Relaxed surfaces of Ni5Fe4 (C2/m)

Miller indices refer to the conventional cell with roughly a = 4.3 Å, b = 7.5 Å, c = 6.1 Å, beta = 90.5°. A slab's termination, or an adsorbate's site, needn't be the most stable one. Unless it was free, the lattice is the bulk crystal's, which may come from another functional.

A (001) slab (8 Fe and 10 Ni atoms, net moment 28.8 μB), relaxed in RPBE:
18
Lattice="4.4037 0 0 -2.1445 3.8462 0 0 0 24.5368" pbc="T T F"
Fe 1.529 2.604 7.042
Ni 1.494 0.03 7.161
Ni -0.701 1.319 7.161
Fe 2.219 1.294 9.153
Fe 0.05 2.569 9.153
Ni 2.254 3.837 9.163
Ni 2.969 2.54 11.221
Ni 0.773 3.83 11.221
Fe 0.722 1.229 11.254
Ni 1.493 0.027 13.316
Ni -0.704 1.317 13.316
Fe 1.543 2.627 13.282
Ni 0.012 0.02 15.374
Fe 2.216 1.288 15.384
Fe 0.046 2.562 15.384
Ni 2.967 2.538 17.376
Ni 0.772 3.827 17.376
Fe 0.736 1.253 17.495

A (001) slab with O added as an adsorbate (24 Fe, 30 Ni and 1 O atoms, net moment 86.7 μB), relaxed in RPBE with the first 27 atoms held:
55
Lattice="-6.5482 3.8462 0 -0.1146 -7.6924 0 0 0 24.5368" pbc="T T F"
Fe -2.989 -5.088 5.792
Fe -5.133 -1.242 5.792
Fe -0.73 -1.242 5.792
Ni -0.816 -6.373 5.911
Ni -5.169 -3.816 5.911
Ni -0.765 -3.816 5.911
Ni -2.961 -2.527 5.911
Ni -2.91 0.03 5.911
Ni -5.105 1.319 5.911
Fe -2.299 -6.398 7.903
Fe -4.468 -5.124 7.903
Ni -2.264 -3.855 7.913
Fe -4.444 -2.552 7.903
Fe -0.04 -2.552 7.903
Fe -6.613 -1.278 7.903
Fe -2.209 -1.278 7.903
Ni -4.409 -0.009 7.913
Ni -0.005 -0.009 7.913
Ni -1.549 -5.152 9.971
Ni -3.745 -3.862 9.971
Fe -5.941 -2.617 10.005
Fe -1.537 -2.617 10.005
Ni -3.694 -1.306 9.971
Ni -5.89 -0.016 9.971
Ni -1.486 -0.016 9.971
Fe -3.681 1.229 10.005
Ni -5.838 2.54 9.971
Fe -2.981 -5.064 12.038
Fe -5.126 -1.227 12.045
Fe -0.715 -1.221 12.034
Ni -0.824 -6.386 12.069
Ni -5.166 -3.823 12.066
Ni -0.766 -3.83 12.054
Ni -2.966 -2.536 12.067
Ni -2.915 0.015 12.06
Ni -5.11 1.307 12.065
Fe -0.098 -5.167 14.138
Ni -6.656 -3.846 14.127
Ni -2.263 -3.831 14.115
Fe -0.06 -2.575 14.117
Fe -2.238 -1.3 14.118
Ni -4.428 -0.015 14.131
Fe -2.213 1.282 14.107
Fe -4.401 2.542 14.128
Fe -4.448 -2.577 14.154
Ni -2.975 -5.143 16.087
Ni -0.738 -3.844 16.106
Ni -0.726 -1.31 16.104
Ni -2.871 0.015 16.1
Fe -0.868 -6.43 16.198
Ni -5.203 -3.858 16.239
Ni -5.127 -1.254 16.241
Fe -5.079 1.283 16.189
Fe -2.881 -2.569 16.29
O -4.384 -2.584 17.362

A (001) slab (24 Fe and 30 Ni atoms, net moment 86.6 μB), relaxed in RPBE with the first 27 atoms held:
54
Lattice="-6.5482 3.8462 0 -0.1146 -7.6924 0 0 0 24.5368" pbc="T T F"
Fe -2.989 -5.088 5.792
Fe -5.133 -1.242 5.792
Fe -0.73 -1.242 5.792
Ni -0.816 -6.373 5.911
Ni -5.169 -3.816 5.911
Ni -0.765 -3.816 5.911
Ni -2.961 -2.527 5.911
Ni -2.91 0.03 5.911
Ni -5.105 1.319 5.911
Fe -2.299 -6.398 7.903
Fe -4.468 -5.124 7.903
Ni -2.264 -3.855 7.913
Fe -4.444 -2.552 7.903
Fe -0.04 -2.552 7.903
Fe -6.613 -1.278 7.903
Fe -2.209 -1.278 7.903
Ni -4.409 -0.009 7.913
Ni -0.005 -0.009 7.913
Ni -1.549 -5.152 9.971
Ni -3.745 -3.862 9.971
Fe -5.941 -2.617 10.005
Fe -1.537 -2.617 10.005
Ni -3.694 -1.306 9.971
Ni -5.89 -0.016 9.971
Ni -1.486 -0.016 9.971
Fe -3.681 1.229 10.005
Ni -5.838 2.54 9.971
Fe -2.978 -5.071 12.041
Fe -5.121 -1.225 12.042
Fe -0.718 -1.225 12.041
Ni -0.823 -6.386 12.064
Ni -5.168 -3.827 12.059
Ni -0.765 -3.828 12.059
Ni -2.967 -2.54 12.064
Ni -2.91 0.018 12.059
Ni -5.111 1.307 12.063
Fe -0.106 -5.159 14.126
Ni -2.268 -3.848 14.119
Fe -4.46 -2.579 14.139
Fe -0.055 -2.58 14.136
Fe -2.251 -1.316 14.126
Ni -4.412 -0.001 14.119
Ni -0.007 -0.001 14.119
Fe -2.199 1.263 14.137
Fe -4.394 2.533 14.126
Ni -2.992 -5.148 16.117
Ni -5.166 -3.859 16.134
Ni -0.763 -3.856 16.128
Ni -5.137 -1.298 16.124
Ni -0.735 -1.3 16.117
Ni -2.907 -0.011 16.127
Fe -0.797 -6.432 16.226
Fe -2.947 -2.587 16.23
Fe -5.091 1.259 16.226
